Relaxed structures: R-3m MgAl2Se4(0001) on R-3m RbLaSe2(0001)

8 cells of MgAl2Se4(0001) on 6 of RbLaSe2(0001), with [1-210] along [1-100]; the film is strained by −0.7% and −0.7% in the plane and +0.7% along its normal. The learned potential PET-MAD placed the film on the substrate, for up to three pairs of terminations. DFT then relaxed up to 6 Å on each side of the interface, with the rest of the substrate held and the rest of the film rigid, and the same atoms of each slab alone.

The interface (32 Al, 18 La, 16 Mg, 18 Rb and 100 Se atoms), relaxed in r2SCAN+rVV10:
184
Lattice="-6.6642 -3.8476 0 6.6642 -11.5427 0 0 0 64" pbc="T T F"
Rb 2.189 -11.564 7.647
Rb -0.032 -7.716 7.647
Rb -2.254 -3.869 7.647
Se 4.432 -12.83 9.646
Se 2.211 -8.982 9.646
Se -0.01 -5.135 9.646
Se 0 -12.825 9.688
Se -2.221 -8.977 9.688
Se -4.442 -5.13 9.688
La 4.462 -10.25 11.248
La 2.24 -6.402 11.248
La 0.019 -2.554 11.248
La 2.197 -14.12 11.287
La -0.025 -10.273 11.287
La -2.246 -6.425 11.287
Se 2.221 -11.543 12.878
Se 0 -7.695 12.878
Se 4.443 -7.695 12.878
Se -2.221 -3.848 12.878
Se 2.221 -3.848 12.878
Se 0 0 12.878
Rb 0 -12.825 15.207
Rb -2.221 -8.978 15.207
Rb 2.221 -8.978 15.207
Rb -4.443 -5.13 15.207
Rb 0 -5.13 15.207
Rb -2.221 -1.283 15.207
Se 0 -10.26 17.535
Se 4.443 -10.26 17.535
Se -2.221 -6.413 17.535
Se 2.221 -6.413 17.535
Se -4.443 -2.565 17.535
Se 0 -2.565 17.535
La 2.221 -11.543 19.15
La 0 -7.695 19.15
La 4.443 -7.695 19.15
La -2.221 -3.848 19.15
La 2.221 -3.848 19.15
La 0 0 19.15
Se 0 -12.825 20.764
Se -2.221 -8.978 20.764
Se 2.221 -8.978 20.764
Se -4.443 -5.13 20.764
Se 0 -5.13 20.764
Se -2.221 -1.283 20.764
Rb 0 -10.26 23.093
Rb 4.443 -10.26 23.093
Rb -2.221 -6.413 23.093
Rb 2.221 -6.413 23.093
Rb -4.443 -2.565 23.093
Rb 0 -2.565 23.093
Se 2.21 -11.553 25.398
Se -2.197 -11.53 25.405
Se -4.418 -7.686 25.406
Se -0.019 -7.709 25.408
Se -2.236 -3.858 25.398
Se -6.639 -3.836 25.397
La -0.008 -12.84 27.043
La 2.248 -8.968 26.99
La -4.46 -5.137 27.044
La 0.022 -5.117 26.99
La -2.194 -1.271 26.984
La -2.243 -8.994 27.05
Se 0.025 -10.272 28.64
Se 4.451 -10.263 28.591
Se -2.221 -6.392 28.634
Se 2.21 -6.422 28.611
Se -4.419 -2.557 28.646
Se -0.001 -2.566 28.6
Rb 2.306 -11.525 30.613
Rb -0.037 -7.71 30.569
Rb -2.171 -3.809 30.626
Se 0.808 -11.26 33.838
Se 4.147 -9.354 33.778
Se -2.503 -9.345 33.78
Se -2.51 -5.501 33.825
Se -5.842 -3.576 33.765
Se 0.811 -3.579 33.773
Se -2.524 -1.646 33.808
Se 0.829 -7.412 33.879
Al -0.298 -13.221 34.859
Al 3.04 -11.253 34.887
Al -0.313 -9.34 34.898
Al -3.635 -7.443 34.858
Al 3.08 -7.426 34.874
Al -0.29 -5.469 34.896
Al -3.647 -3.573 34.877
Al -0.277 -1.649 34.853
Se -0.291 -13.199 37.145
Se -3.624 -7.426 37.144
Se -0.29 -1.653 37.14
Se 3.043 -11.272 37.166
Se -0.292 -9.349 37.176
Se 3.05 -7.425 37.157
Se -0.291 -5.497 37.174
Se -3.624 -3.576 37.158
Mg 0.821 -11.272 38.607
Mg -2.511 -9.348 38.607
Mg 4.153 -9.348 38.607
Mg 0.821 -7.425 38.607
Mg -2.511 -5.501 38.607
Mg -5.843 -3.577 38.607
Mg 0.821 -3.577 38.607
Mg -2.511 -1.653 38.607
Se 1.931 -13.197 40.05
Se -1.401 -11.274 40.05
Se 5.263 -11.274 40.05
Se 1.931 -9.35 40.05
Se -1.401 -7.426 40.05
Se -4.733 -5.502 40.05
Se 1.931 -5.502 40.05
Se -1.401 -3.578 40.05
Al 1.934 -13.195 42.335
Al -1.398 -11.272 42.335
Al 5.266 -11.272 42.335
Al 1.934 -9.348 42.335
Al -1.399 -7.424 42.335
Al -4.731 -5.5 42.335
Al 1.934 -5.5 42.335
Al -1.398 -3.576 42.335
Se 0.822 -11.271 43.402
Se -2.51 -9.347 43.402
Se 4.155 -9.347 43.402
Se 0.822 -7.423 43.402
Se -2.51 -5.499 43.402
Se -5.842 -3.575 43.402
Se 0.822 -3.575 43.402
Se -2.51 -1.652 43.402
Se 1.933 -13.195 46.766
Se -1.399 -11.272 46.766
Se 5.265 -11.272 46.766
Se 1.933 -9.348 46.766
Se -1.399 -7.424 46.766
Se -4.731 -5.5 46.766
Se 1.933 -5.5 46.766
Se -1.399 -3.576 46.766
Al 0.822 -11.272 47.832
Al -2.51 -9.348 47.832
Al 4.154 -9.348 47.832
Al 0.822 -7.424 47.832
Al -2.51 -5.501 47.832
Al -5.842 -3.577 47.832
Al 0.822 -3.577 47.832
Al -2.51 -1.653 47.832
Se 0.821 -11.271 50.117
Se -2.511 -9.348 50.117
Se 4.153 -9.348 50.117
Se 0.821 -7.424 50.117
Se -2.511 -5.5 50.117
Se -5.843 -3.576 50.117
Se 0.821 -3.576 50.117
Se -2.511 -1.653 50.117
Mg 1.931 -13.196 51.559
Mg -1.401 -11.272 51.559
Mg 5.264 -11.272 51.559
Mg 1.931 -9.348 51.559
Mg -1.401 -7.425 51.559
Mg -4.733 -5.501 51.559
Mg 1.931 -5.501 51.559
Mg -1.401 -3.577 51.559
Se -0.29 -13.198 53.002
Se 3.042 -11.274 53.002
Se -0.29 -9.351 53.002
Se -3.622 -7.427 53.002
Se 3.042 -7.427 53.002
Se -0.29 -5.503 53.002
Se -3.622 -3.579 53.002
Se -0.29 -1.656 53.002
Al -0.284 -13.207 55.285
Al 3.048 -11.283 55.285
Al -0.284 -9.36 55.285
Al -3.616 -7.436 55.285
Al 3.048 -7.436 55.285
Al -0.284 -5.512 55.285
Al -3.616 -3.588 55.285
Al -0.284 -1.664 55.285
Se 1.938 -13.206 56.355
Se -1.395 -11.282 56.355
Se 5.27 -11.282 56.355
Se 1.938 -9.358 56.355
Se -1.395 -7.435 56.355
Se -4.727 -5.511 56.355
Se 1.938 -5.511 56.355
Se -1.395 -3.587 56.355

The strained slab of R-3m MgAl2Se4(0001) alone (32 Al, 16 Mg and 64 Se atoms), relaxed in r2SCAN+rVV10:
112
Lattice="-6.6642 -3.8476 0 6.6642 -11.5427 0 0 0 35.84" pbc="T T F"
Se 4.153 -9.354 6.65
Se -2.511 -1.658 6.649
Se 0.822 -11.277 6.651
Se -2.51 -9.354 6.651
Se 0.822 -7.43 6.65
Se -2.51 -5.505 6.652
Se -5.842 -3.581 6.653
Se 0.821 -3.584 6.651
Al -0.289 -13.199 7.722
Al 3.044 -11.277 7.722
Al -0.289 -9.352 7.721
Al -3.619 -7.43 7.722
Al 3.044 -7.43 7.722
Al -0.288 -5.507 7.721
Al -3.619 -3.581 7.722
Al -0.289 -1.658 7.719
Se -0.291 -13.185 10.004
Se 3.041 -11.261 10.004
Se -0.291 -9.338 10.004
Se -3.622 -7.415 10.004
Se 3.041 -7.413 10.004
Se -0.291 -5.49 10.004
Se -3.623 -3.566 10.003
Se -0.291 -1.642 10.003
Mg 0.819 -11.259 11.443
Mg -2.513 -9.335 11.443
Mg 4.151 -9.335 11.443
Mg 0.819 -7.412 11.443
Mg -2.513 -5.488 11.443
Mg -5.845 -3.564 11.443
Mg 0.819 -3.564 11.443
Mg -2.513 -1.64 11.443
Se 1.929 -13.184 12.886
Se -1.403 -11.261 12.886
Se 5.261 -11.261 12.886
Se 1.929 -9.337 12.886
Se -1.403 -7.413 12.886
Se -4.735 -5.489 12.886
Se 1.929 -5.489 12.886
Se -1.403 -3.565 12.886
Al 1.932 -13.182 15.171
Al -1.4 -11.259 15.171
Al 5.264 -11.259 15.171
Al 1.932 -9.335 15.171
Al -1.4 -7.411 15.171
Al -4.732 -5.487 15.171
Al 1.932 -5.487 15.171
Al -1.4 -3.563 15.171
Se 0.821 -11.257 16.238
Se -2.512 -9.334 16.238
Se 4.153 -9.334 16.238
Se 0.821 -7.41 16.238
Se -2.512 -5.486 16.238
Se -5.844 -3.562 16.238
Se 0.821 -3.562 16.238
Se -2.511 -1.639 16.238
Se 1.931 -13.182 19.602
Se -1.401 -11.259 19.602
Se 5.263 -11.259 19.602
Se 1.931 -9.335 19.602
Se -1.401 -7.411 19.602
Se -4.733 -5.487 19.602
Se 1.931 -5.487 19.602
Se -1.401 -3.563 19.602
Al 0.82 -11.259 20.668
Al -2.512 -9.335 20.668
Al 4.152 -9.335 20.668
Al 0.82 -7.411 20.668
Al -2.512 -5.487 20.668
Al -5.844 -3.564 20.668
Al 0.82 -3.564 20.668
Al -2.512 -1.64 20.668
Se 0.819 -11.258 22.953
Se -2.513 -9.335 22.953
Se 4.151 -9.335 22.953
Se 0.819 -7.411 22.953
Se -2.513 -5.487 22.953
Se -5.845 -3.563 22.953
Se 0.819 -3.563 22.953
Se -2.513 -1.64 22.953
Mg 1.93 -13.183 24.395
Mg -1.402 -11.259 24.395
Mg 5.262 -11.259 24.395
Mg 1.93 -9.335 24.395
Mg -1.402 -7.412 24.395
Mg -4.735 -5.488 24.395
Mg 1.93 -5.488 24.395
Mg -1.403 -3.564 24.395
Se -0.292 -13.185 25.838
Se 3.041 -11.261 25.838
Se -0.292 -9.338 25.838
Se -3.624 -7.414 25.838
Se 3.041 -7.414 25.838
Se -0.292 -5.49 25.838
Se -3.624 -3.566 25.838
Se -0.292 -1.642 25.838
Al -0.286 -13.194 28.121
Al 3.046 -11.27 28.121
Al -0.286 -9.346 28.121
Al -3.618 -7.423 28.121
Al 3.046 -7.423 28.121
Al -0.286 -5.499 28.121
Al -3.618 -3.575 28.121
Al -0.286 -1.651 28.121
Se 1.936 -13.193 29.191
Se -1.396 -11.269 29.191
Se 5.268 -11.269 29.191
Se 1.936 -9.345 29.191
Se -1.396 -7.421 29.191
Se -4.729 -5.498 29.191
Se 1.936 -5.498 29.191
Se -1.396 -3.574 29.191
